Relaxed surfaces of ZnAgGaSe3 (I-42d)

Miller indices refer to the conventional cell with roughly a = 5.9 Å, c = 33.2 Å. A slab's termination, or an adsorbate's site, needn't be the most stable one. Unless it was free, the lattice is the bulk crystal's, which may come from another functional.

A (105) slab (12 Ag, 12 Ga, 36 Se and 12 Zn atoms), relaxed in r2SCAN+rVV10 with the first 26 atoms held:
72
Lattice="5.848 0 0 -2.924 22.1731 0 0 0 27.2958" pbc="T T F"
Se 4.48 8.722 11.302
Ag 2.924 6.662 11.597
Se 4.502 4.58 11.716
Ag 2.924 2.499 11.835
Se 4.48 0.438 12.129
Zn 0 20.728 12.265
Ga 0 16.701 12.623
Se 1.344 18.705 12.561
Se 1.462 14.779 12.728
Ag 0 12.621 12.934
Se 1.58 10.576 13.21
Zn 0 8.677 13.365
Ga 0 4.65 13.722
Se 1.368 6.639 13.678
Se 1.346 2.652 13.914
Ga 0 0.654 14.107
Se -1.556 20.839 14.15
Zn 2.924 18.8 14.464
Se -1.344 16.901 14.618
Ag 2.924 14.856 14.894
Se -1.462 12.698 15.101
Ga 2.924 10.777 15.206
Se 4.268 8.772 15.267
Zn 2.924 6.749 15.563
Se 4.48 4.866 15.699
Ag 2.924 2.806 15.993
Se -0.864 8.446 7.022
Se 4.463 4.267 7.72
Ag 3.054 9.69 7.843
Se 1.39 18.702 7.788
Ag 3.362 6.66 7.932
Se 4.459 0.353 8.104
Zn 3.319 2.408 8.594
Se 1.666 14.436 8.714
Ga 0.413 20.544 8.722
Ag 0.437 16.706 9.049
Ga -0.079 8.483 9.249
Se 1.298 10.532 9.348
Se 1.34 6.521 9.515
Ga -0.055 4.552 9.647
Zn 0.309 12.758 9.64
Se 1.301 2.509 9.806
Zn 0.056 0.432 10.095
Ag 2.46 18.655 10.161
Se -1.403 20.613 10.248
Ga 2.885 14.722 10.741
Se -1.54 16.678 10.726
Se 4.174 12.659 10.934
Zn 2.914 10.544 11.174
Se 4.512 0.683 16.096
Se 1.496 18.909 16.449
Ag -0.271 20.99 16.42
Zn 0.027 16.942 16.667
Se 1.278 14.878 16.893
Se 1.403 10.858 17.125
Ga -0.036 12.801 17.088
Se 1.514 6.878 17.578
Zn 0.055 4.875 17.746
Ag -0.427 8.879 17.654
Ga 3.303 19.084 17.947
Se 1.27 2.797 18.014
Zn 3.323 14.969 18.117
Ga 5.729 0.764 18.221
Se -1.441 17.109 18.637
Se -1.526 21.039 18.69
Ag 3.415 10.862 18.791
Ga 3.332 6.957 19.098
Se -1.283 13.187 19.072
Zn 3.311 2.891 19.239
Se 4.434 4.965 19.718
Se 4.215 0.876 19.972
Se 4.315 8.813 20.009

A (110) slab (12 Ag, 12 Ga, 36 Se and 12 Zn atoms), relaxed in r2SCAN+rVV10:
72
Lattice="8.2703 0 0 -4.1352 16.6704 0 0 0 25.0375" pbc="T T F"
Se -2.285 12.463 6.667
Se 6.256 1.037 6.794
Se 6.424 6.967 7.28
Se 1.962 7.096 7.251
Se 2.105 12.739 7.407
Se 2.097 1.297 7.452
Ga 4.171 11.627 7.8
Zn 4.313 0.298 7.903
Ag 4.153 5.953 7.916
Ag -0.228 11.553 7.865
Zn 8.157 0.244 7.958
Ga 0.108 5.903 7.986
Ag -2.126 13.58 9.007
Ag 6.161 2.255 9.071
Se 4.177 9.693 9.179
Se 0.021 3.937 9.298
Zn -2.034 8.318 9.276
Zn 2.1 8.345 9.328
Ga 2.104 2.671 9.42
Ga 1.986 13.898 9.505
Se -0.019 15.228 9.544
Se 4.137 3.968 9.564
Se 0.009 9.663 9.609
Se 4.054 15.173 9.638
Se 2.03 1.288 11.418
Ag -0.031 5.575 11.361
Se 2.216 6.928 11.376
Se 6.048 6.99 11.361
Ag 4.194 11.042 11.432
Ga 4.16 5.476 11.479
Se -1.928 12.531 11.506
Se 1.99 12.471 11.472
Se 6.215 1.262 11.56
Ga 0.009 11.084 11.568
Zn -0.037 16.611 11.595
Zn 4.14 16.586 11.631
Zn 2.073 8.251 13.407
Zn 6.166 8.276 13.442
Ga 6.212 2.749 13.47
Se 4.274 4.195 13.532
Se 0.012 9.598 13.478
Ag 2.126 2.707 13.606
Se -0.077 4.136 13.565
Se 4.098 9.623 13.62
Ga -2.043 13.811 13.559
Ag 2.037 13.91 13.676
Se -0.155 15.325 13.676
Se 4.283 15.263 13.662
Se 6.212 1.328 15.429
Se 1.986 6.838 15.4
Ga -0.082 5.563 15.533
Se 6.183 6.893 15.493
Se -2.065 12.303 15.473
Ga 4.171 11.007 15.617
Zn 0.032 0.01 15.709
Se 2.089 12.272 15.739
Zn 0.034 16.654 15.762
Se 2.109 1.358 15.858
Ag 4.077 5.244 16.031
Ag -0.042 10.591 15.967
Zn -1.889 8.633 17.134
Zn 1.954 8.579 17.08
Ga 2.176 14.238 17.052
Ag -2.05 14.288 17.121
Ag 5.975 3.218 17.172
Ga 2.103 3.292 17.238
Se 0.037 4.404 17.63
Se 4.165 9.632 17.586
Se 0.222 15.302 17.757
Se 4.029 15.431 17.786
Se 0.054 9.373 18.243
Se 3.918 4.128 18.37

A (001) slab (4 Ag, 4 Ga, 12 Se and 4 Zn atoms), relaxed in r2SCAN+rVV10 with the first 10 atoms held:
24
Lattice="5.848 0 0 0 5.848 0 0 0 31.0704" pbc="T T F"
Ga 0 2.924 12.743
Ag 2.924 0 12.854
Se 1.344 1.556 14.209
Se 4.504 4.292 14.209
Zn 0 0 15.535
Zn 2.924 2.924 15.535
Se 4.292 1.344 16.861
Se 1.556 4.504 16.861
Ag 0 2.924 18.216
Ga 2.924 0 18.328
Se 1.77 1.489 8.44
Se 4.078 4.359 8.44
Zn 0 2.924 8.602
Ag 0 0 9.698
Ga 2.924 2.924 10.008
Se 4.423 1.561 11.354
Se 1.425 4.287 11.354
Se 1.549 1.441 19.707
Se 4.299 4.407 19.707
Ga 2.924 2.924 21.048
Ag 0 0 21.343
Se 4.102 1.508 22.633
Se 1.746 4.34 22.633
Zn 0 2.924 22.654

A (106) slab (24 Ag, 24 Ga, 72 Se and 24 Zn atoms), relaxed in r2SCAN+rVV10 with the first 48 atoms held:
144
Lattice="5.848 0 0 0 48.4022 0 0 0 24.7248" pbc="T T F"
Se 1.368 5.681 11.228
Se 1.344 41.965 11.245
Se 1.58 1.717 11.336
Ga 0 11.679 11.345
Ag 0 19.689 11.285
Se 1.462 21.857 11.275
Ga 0 23.78 11.345
Ag 0 31.79 11.285
Se 1.556 38.036 11.32
Zn 0 3.622 11.355
Ga 0 7.665 11.365
Se 1.346 9.672 11.355
Zn 0 15.722 11.355
Se 1.58 17.628 11.374
Zn 0 27.823 11.355
Se 1.556 29.711 11.391
Se 1.578 33.873 11.355
Ag 0 35.957 11.426
Zn 0 39.923 11.355
Ga 0 43.967 11.365
Se 1.462 45.889 11.435
Ag 0 48.057 11.426
Se 1.368 13.664 11.482
Se 1.344 25.782 11.466
Se 4.292 27.762 13.242
Ag 2.924 5.469 13.299
Se 4.48 11.715 13.334
Se 4.268 15.644 13.259
Ag 2.924 41.77 13.299
Se 4.386 43.938 13.289
Zn 2.924 1.502 13.369
Se 4.48 3.39 13.405
Se 4.502 7.552 13.369
Ag 2.924 9.636 13.44
Zn 2.924 13.603 13.369
Ga 2.924 17.646 13.38
Se 4.386 19.569 13.45
Ag 2.924 21.737 13.44
Se 4.504 23.798 13.351
Zn 2.924 25.703 13.369
Ga 2.924 29.746 13.38
Se 4.27 31.754 13.369
Ga 2.924 33.761 13.359
Zn 2.924 37.804 13.369
Se 4.504 39.709 13.388
Ga 2.924 45.861 13.359
Se 4.292 35.745 13.497
Se 4.268 47.863 13.48
Se 1.371 26.114 6.735
Se 1.244 9.864 6.871
Se 1.247 13.743 6.85
Se 1.144 46.202 6.917
Se 1.773 6.049 7.085
Se 1.834 42.343 7.123
Se 1.777 38.158 7.161
Se 1.599 1.629 7.348
Se 1.512 17.741 7.337
Se 1.648 21.691 7.273
Se 1.541 33.842 7.324
Se 1.515 29.916 7.389
Ag 0.497 3.958 7.812
Ga 0.31 11.739 7.801
Ag 0.478 23.968 7.77
Ga 0.416 27.887 7.831
Ag 0.411 36.157 7.827
Ag 0.467 40.303 7.849
Zn 0.406 7.762 7.887
Zn 0.458 44.081 7.871
Ga 0.326 48.114 7.937
Ga 0.554 15.689 8.046
Zn 0.41 19.823 8.054
Zn 0.378 31.951 8.06
Ag 2.649 45.955 9.037
Ag 2.689 9.723 9.062
Ag 2.49 25.88 9.069
Zn 2.822 5.706 9.212
Ag 2.543 13.879 9.151
Ga 2.841 38.053 9.228
Zn 2.893 42.001 9.241
Ga 2.953 1.761 9.343
Zn 2.958 17.77 9.327
Se 4.217 19.835 9.287
Ga 2.891 21.918 9.285
Zn 2.995 29.874 9.348
Se 4.212 31.959 9.282
Ga 2.849 34.055 9.281
Se 4.262 48.106 9.315
Se 4.308 3.747 9.406
Se 4.399 7.71 9.418
Se 4.415 11.846 9.38
Se 4.429 15.776 9.357
Se 4.32 23.861 9.433
Se 4.435 27.839 9.355
Se 4.218 35.998 9.356
Se 4.454 44.009 9.397
Se 4.318 39.98 9.456
Se 1.394 1.446 15.269
Se 1.396 17.564 15.292
Se 1.491 29.579 15.345
Se 1.475 33.716 15.307
Se 1.384 37.678 15.319
Se 1.53 45.819 15.327
Se 1.294 5.428 15.369
Ga 5.773 7.371 15.444
Se 1.288 9.467 15.443
Zn 0.071 11.551 15.377
Se 1.511 13.586 15.37
Ga 5.815 19.508 15.44
Se 1.293 21.591 15.438
Zn 0.034 23.656 15.397
Se 1.505 25.65 15.368
Ga 0.029 39.665 15.382
Se 1.338 41.722 15.41
Ga 5.765 3.373 15.497
Zn 5.746 35.719 15.512
Zn 5.817 47.826 15.484
Ag 5.467 27.547 15.574
Ag 5.414 15.546 15.655
Ag 5.613 31.703 15.663
Ag 5.573 43.873 15.688
Zn 3.302 9.474 16.665
Zn 3.334 21.603 16.671
Ga 3.478 25.737 16.679
Zn 3.33 33.664 16.838
Ga 3.25 41.713 16.787
Ag 3.391 1.123 16.876
Ag 3.335 5.269 16.897
Ga 3.34 13.539 16.893
Ga 3.234 29.687 16.924
Ag 3.421 37.468 16.912
Zn 3.382 45.747 16.854
Ag 3.402 17.457 16.955
Se 4.439 11.509 17.336
Se 4.465 7.584 17.401
Se 4.436 23.685 17.388
Se 4.523 39.797 17.377
Se 4.572 19.734 17.452
Se 4.701 3.268 17.564
Se 4.697 35.377 17.64
Se 4.758 47.485 17.601
Se 4.068 43.626 17.807
Se 4.171 27.683 17.875
Se 4.168 31.562 17.854
Se 4.295 15.312 17.99

A (105) slab (24 Ag, 24 Ga, 72 Se and 24 Zn atoms), relaxed in r2SCAN+rVV10 with the first 54 atoms held:
144
Lattice="11.696 0 0 -2.924 22.1731 0 0 0 27.5901" pbc="T T F"
Ag 0 21.123 11.478
Ag 5.848 21.123 11.478
Se 1.578 19.041 11.597
Se 7.426 19.041 11.597
Ag 0 16.96 11.716
Ag 5.848 16.96 11.716
Se 1.556 14.899 12.01
Se 7.404 14.899 12.01
Zn 0 13.016 12.146
Zn 5.848 13.016 12.146
Se 1.344 10.993 12.442
Se 7.192 10.993 12.442
Ga 0 8.989 12.503
Ga 5.848 8.989 12.503
Se 1.462 7.068 12.608
Se 7.31 7.068 12.608
Ag 0 4.909 12.815
Ag 5.848 4.909 12.815
Se 1.58 2.865 13.091
Se 7.428 2.865 13.091
Zn 0 0.966 13.245
Zn 5.848 0.966 13.245
Ga 2.924 19.111 13.603
Ga 8.772 19.111 13.603
Se -1.556 21.1 13.559
Se 4.292 21.1 13.559
Se -1.578 17.113 13.795
Se 4.27 17.113 13.795
Se -1.556 13.127 14.031
Se 4.292 13.127 14.031
Ga 2.924 15.116 13.987
Ga 8.772 15.116 13.987
Zn 2.924 11.088 14.345
Zn 8.772 11.088 14.345
Se 4.504 9.189 14.499
Se 10.352 9.189 14.499
Ag 2.924 7.144 14.775
Ag 8.772 7.144 14.775
Se 4.386 4.986 14.982
Se 10.234 4.986 14.982
Se 4.268 1.06 15.148
Se 10.116 1.06 15.148
Ga 2.924 3.065 15.087
Ga 8.772 3.065 15.087
Zn 0 21.211 15.444
Zn 5.848 21.211 15.444
Se 1.556 19.328 15.58
Se 7.404 19.328 15.58
Ag 0 17.267 15.874
Ag 5.848 17.267 15.874
Se 1.578 15.185 15.993
Se 7.426 15.185 15.993
Ag 0 13.104 16.113
Ag 5.848 13.104 16.113
Se 10.185 1.224 7.175
Se 1.736 18.6 7.526
Se 7.432 18.659 7.591
Se 1.383 10.942 7.669
Se 7.251 10.941 7.675
Ag 6.621 21.057 7.671
Se 1.56 14.752 7.99
Se 7.41 14.782 8.006
Ag 0.025 20.194 8.229
Zn 0.443 16.812 8.453
Zn 6.263 16.823 8.499
Se 7.473 6.617 8.638
Se 1.665 6.693 8.602
Ga 0.416 12.774 8.615
Ga 6.29 12.785 8.616
Ag 0.424 8.938 8.933
Ag 6.307 8.918 8.925
Ga 11.483 1.101 9.034
Se 1.538 2.774 8.99
Se 7.348 2.773 9.043
Se 4.335 20.949 9.211
Zn 0.421 4.854 9.461
Ga 8.718 19.064 9.537
Se -1.794 21.158 9.519
Zn 6.201 4.857 9.612
Ga 2.915 19.001 9.579
Se 4.238 16.939 9.698
Se -1.584 17.005 9.659
Ga 6.277 0.839 9.78
Ag 2.449 10.904 10.044
Ag 8.311 10.907 10.049
Zn 2.997 14.845 9.983
Zn 8.87 14.908 9.982
Se -1.402 12.895 10.133
Se 4.459 12.869 10.123
Ga 2.879 7.002 10.612
Ga 8.742 6.965 10.616
Se 10.145 8.946 10.608
Se 4.314 8.956 10.601
Se 4.171 4.94 10.846
Se 10.094 4.933 10.771
Zn 2.829 2.901 10.998
Zn 8.815 2.869 11.048
Se 4.459 1.018 11.244
Se 10.353 1.022 11.217
Se 7.381 11.035 16.345
Se 1.583 11.032 16.374
Zn 0.042 9.188 16.541
Zn 5.754 9.149 16.592
Se 7.095 7.111 16.746
Se 1.322 7.124 16.817
Se 1.377 3.108 16.985
Se 7.238 3.099 16.989
Ga 5.798 5.049 16.978
Ga -0.024 5.09 16.973
Ag 5.394 1.141 17.54
Ag 11.219 1.161 17.544
Se 4.446 21.329 17.457
Se -1.389 21.361 17.468
Zn 3.023 19.314 17.608
Zn 8.844 19.387 17.607
Ga 9.199 11.219 17.809
Se 4.267 17.22 17.932
Se -1.613 17.291 17.89
Zn 9.125 7.203 17.976
Ga 8.762 15.23 18.012
Zn 3.344 7.193 18.131
Se 4.056 13.067 18.073
Ga 2.872 15.159 18.052
Se -1.514 13.282 18.379
Se 10.272 9.287 18.547
Se 4.462 9.274 18.6
Ga 2.713 10.947 18.557
Ag 3.361 3.089 18.656
Ag 9.223 3.162 18.667
Se 4.582 5.349 18.988
Se 10.405 5.448 18.951
Ga 0.441 21.425 18.977
Ga 6.267 21.469 18.971
Zn 0.413 17.392 19.087
Zn 6.292 17.427 19.138
Ag 5.872 14.038 19.363
Se 1.562 19.428 19.584
Se 7.407 19.489 19.601
Se 4.333 1.088 19.917
Se 10.154 1.133 19.917
Ag 0.772 13.16 19.918
Se 1.582 15.558 19.997
Se 7.581 15.635 20.064
Se 1.414 10.821 20.415

A (107) slab (24 Ag, 24 Ga, 72 Se and 24 Zn atoms), relaxed in r2SCAN+rVV10 with the first 50 atoms held:
144
Lattice="11.696 0 0 -2.924 26.3977 0 0 0 25.4792" pbc="T T F"
Se 1.578 15.022 10.893
Se 7.426 15.022 10.893
Ag 0 17.095 11.122
Ag 5.848 17.095 11.122
Se 1.556 19.176 11.175
Se 7.404 19.176 11.175
Zn 0 21.055 11.355
Zn 5.848 21.055 11.355
Se 1.344 23.099 11.4
Se 7.192 23.099 11.4
Ga 0 25.086 11.673
Ga 5.848 25.086 11.673
Se 4.386 0.6 11.89
Se 10.234 0.6 11.89
Ag 2.924 2.762 12.046
Ag 8.772 2.762 12.046
Se 4.504 4.824 12.114
Se 10.352 4.824 12.114
Zn 2.924 6.723 12.278
Zn 8.772 6.723 12.278
Se 4.292 8.785 12.308
Se 10.14 8.785 12.308
Ga 2.924 10.753 12.597
Ga 8.772 10.753 12.597
Se 4.27 12.755 12.74
Se 10.118 12.755 12.74
Ga 2.924 14.757 12.883
Ga 8.772 14.757 12.883
Se -1.556 16.725 13.171
Se 4.292 16.725 13.171
Zn 2.924 18.788 13.201
Zn 8.772 18.788 13.201
Se -1.344 20.686 13.365
Se 4.504 20.686 13.365
Ag 2.924 22.748 13.434
Ag 8.772 22.748 13.434
Se -1.462 24.911 13.589
Se 4.386 24.911 13.589
Ga 0 0.425 13.806
Ga 5.848 0.425 13.806
Se 1.344 2.412 14.079
Se 7.192 2.412 14.079
Zn 0 4.455 14.124
Zn 5.848 4.455 14.124
Se 1.556 6.335 14.304
Se 7.404 6.335 14.304
Ag 0 8.416 14.357
Ag 5.848 8.416 14.357
Se 1.578 10.488 14.586
Se 7.426 10.488 14.586
Se 7.223 19.05 7.226
Se 1.856 23.749 7.298
Se 7.735 23.839 7.315
Se 9.919 1.242 7.442
Se 4.089 1.256 7.416
Ag 6.894 21.493 7.566
Se 4.513 5.046 8.142
Ag 0.074 22.212 8.054
Se 10.354 5.042 8.153
Se 4.693 9.5 8.219
Se 10.527 9.473 8.23
Zn 0.495 25.474 8.19
Zn 6.3 25.453 8.211
Se 10.07 13.335 8.291
Se 4.249 13.374 8.294
Ga 3.262 3.085 8.588
Ga 9.104 3.079 8.595
Ag 9.263 7.349 8.796
Ag 3.432 7.368 8.769
Se 4.408 17.274 8.756
Se -1.426 17.249 8.874
Ga 8.608 19.077 9.031
Zn 3.399 11.246 9.131
Zn 9.23 11.224 9.131
Se 4.428 21.253 9.307
Ga 3.362 15.226 9.373
Ga 9.23 15.224 9.351
Zn 2.877 23.229 9.418
Zn 8.726 23.198 9.396
Ag 5.596 0.825 9.507
Ag 11.462 0.805 9.508
Se -1.613 21.098 9.491
Ga 3.397 19.191 9.698
Se -1.372 25.227 9.701
Se 4.442 25.229 9.713
Se 1.338 2.961 9.945
Se 7.179 2.963 9.951
Ga 0.047 5.031 10.122
Ga 5.881 5.026 10.127
Se 1.395 6.993 10.339
Zn -0.053 9.005 10.281
Zn 5.768 9.013 10.293
Se 7.225 6.994 10.364
Ag -0.194 12.99 10.454
Ag 5.667 13 10.469
Se 1.516 10.944 10.643
Se 7.355 10.935 10.652
Se 1.506 14.577 14.826
Se 7.365 14.565 14.836
Ag -0.18 12.511 15.01
Ag 5.654 12.52 15.025
Se 1.377 18.52 15.115
Se 7.243 18.515 15.14
Zn -0.08 16.499 15.186
Zn 5.795 16.503 15.198
Ga 0.037 20.491 15.352
Ga 5.891 20.473 15.357
Se 7.182 22.54 15.527
Se 1.336 22.557 15.536
Se 4.476 0.284 15.778
Se 10.291 0.279 15.766
Ga 9.245 6.32 15.781
Se 4.234 4.413 15.988
Ag -0.239 24.71 15.975
Ag 5.6 24.681 15.969
Zn 2.878 2.313 16.084
Zn 8.725 2.281 16.06
Ga 3.382 10.286 16.128
Ga 9.21 10.284 16.106
Se 10.276 4.258 16.172
Zn 3.381 14.286 16.348
Zn 9.248 14.263 16.348
Ga 2.76 6.433 16.448
Se 4.421 8.261 16.605
Se 10.255 8.236 16.723
Ag 9.282 18.141 16.71
Ag 3.413 18.16 16.684
Ga 3.263 22.434 16.886
Ga 9.102 22.421 16.89
Se 10.098 12.135 17.186
Se 4.222 12.176 17.188
Se 4.678 16.037 17.249
Zn 6.343 0.04 17.289
Zn 0.452 0.053 17.268
Se -1.153 16.009 17.26
Se -1.336 20.464 17.334
Se 4.506 20.468 17.329
Ag 5.923 3.3 17.423
Ag 1.041 4.014 17.909
Se -1.781 24.263 18.039
Se 4.093 24.259 18.062
Se 1.885 1.669 18.164
Se 7.704 1.763 18.181
Se 1.377 6.456 18.255

A (101) slab (8 Ag, 8 Ga, 24 Se and 8 Zn atoms), relaxed in r2SCAN+rVV10 with the first 22 atoms held:
48
Lattice="5.848 0 0 -2.924 16.9249 0 0 0 27.9362" pbc="T T F"
Se 4.268 5.625 11.496
Zn 0 15.409 11.633
Se 1.368 8.273 11.746
Ga 0 1.235 12.115
Se -1.346 11.052 12.353
Ga 2.924 3.944 12.591
Se 1.368 13.83 12.96
Zn 0 6.694 13.073
Se -1.58 16.479 13.21
Ag 2.924 9.335 13.536
Se 4.386 2.357 13.678
Ga 0 12.154 14.031
Se 1.58 5.152 14.191
Zn 2.924 14.904 14.513
Se 4.48 7.728 14.858
Ag 2.924 0.62 14.976
Se 1.346 10.547 15.233
Ag 0 3.548 15.49
Se -1.368 13.366 15.608
Zn 2.924 6.189 15.953
Se 1.58 15.942 16.275
Ga 0 8.94 16.435
Se 1.634 14.628 7.212
Ga 0.515 13.309 8.709
Se -1.426 8.885 8.989
Zn 2.675 15.49 9.132
Se 1.471 11.25 9.247
Se -1.293 14.227 9.983
Se 4.43 0.133 10.485
Ag 0.18 4.271 10.5
Zn 3.285 7.653 10.539
Ga -0.065 9.934 10.576
Se 1.79 2.513 10.948
Ag 2.732 12.585 11.093
Ag 3.324 11.203 16.736
Se 1.483 1.775 16.826
Zn -0.399 14.952 17.137
Se 4.18 4.53 17.222
Se 1.307 7.153 17.481
Ga -0.03 0.255 17.972
Ag 3.102 8.642 18.287
Se -0.815 10.143 18.322
Zn 0.319 5.055 18.425
Ga 2.876 2.892 18.533
Se -1.876 15.235 18.983
Se 4.6 1.524 19.634
Ag -0.055 16.717 19.685
Se 1.585 4.062 20.088

A (101) slab (12 Ag, 12 Ga, 36 Se and 12 Zn atoms), relaxed in r2SCAN+rVV10 with the first 21 atoms held:
72
Lattice="5.848 0 0 -2.924 16.9249 0 0 0 33.6963" pbc="T T F"
Zn 2.924 14.904 14.513
Se 4.48 7.728 14.858
Ag 2.924 0.62 14.976
Se 1.346 10.547 15.233
Ag 0 3.548 15.49
Se -1.368 13.366 15.608
Zn 2.924 6.189 15.953
Se 1.58 15.942 16.275
Ga 0 8.94 16.435
Se 1.462 1.812 16.788
Ag 2.924 11.758 16.93
Se 4.268 4.614 17.256
Zn 0 14.399 17.393
Se 1.368 7.263 17.506
Ga 0 0.225 17.875
Se -1.346 10.042 18.113
Ga 2.924 2.934 18.351
Se 1.368 12.82 18.72
Zn 0 5.684 18.833
Se -1.58 15.469 18.97
Ag 2.924 8.325 19.296
Se 1.659 14.579 7.234
Ga 0.488 13.326 8.756
Se 4.261 8.904 9.033
Zn 2.704 15.454 9.14
Se 1.388 11.227 9.251
Se -1.238 14.323 10.079
Se 4.439 0.151 10.439
Ag 0.112 4.369 10.618
Zn 3.108 7.753 10.639
Ga -0.186 9.955 10.576
Se 1.742 2.559 10.846
Ag 2.754 12.612 10.975
Se 4.118 5.691 11.531
Se 1.139 8.262 11.809
Zn 0.109 15.534 11.762
Ga 0.049 1.207 12.02
Se -1.391 11.098 12.358
Ga 2.903 3.833 12.56
Se 1.426 13.802 12.936
Zn -0.037 6.581 13.142
Se -1.591 16.501 13.243
Ag 2.884 9.303 13.454
Se 4.459 2.338 13.635
Ga -0.008 12.162 14.016
Se 1.605 5.082 14.182
Se 4.426 1.378 19.451
Ga 0.007 11.155 19.789
Se 1.563 4.113 19.95
Zn 2.908 13.883 20.249
Se 4.505 6.738 20.606
Ag 0.023 16.545 20.697
Se 1.341 9.542 21.013
Ag 0.087 2.463 21.364
Se -1.462 12.282 21.353
Zn 2.952 5.193 21.653
Se 1.624 14.979 22.041
Ga -0.038 7.941 22.273
Se 1.552 0.716 22.624
Ag 3.284 10.14 22.571
Zn -0.384 13.917 22.797
Se 4.193 3.533 22.976
Se 1.327 6.141 23.223
Ga 2.941 16.156 23.779
Ag 3.102 7.605 24.1
Zn 0.35 4.041 24.166
Se -0.832 9.135 24.162
Ga 2.926 1.891 24.311
Se -1.812 14.188 24.704
Se 4.635 0.508 25.426
Ag -0.008 15.682 25.432
Se 1.601 3.05 25.846
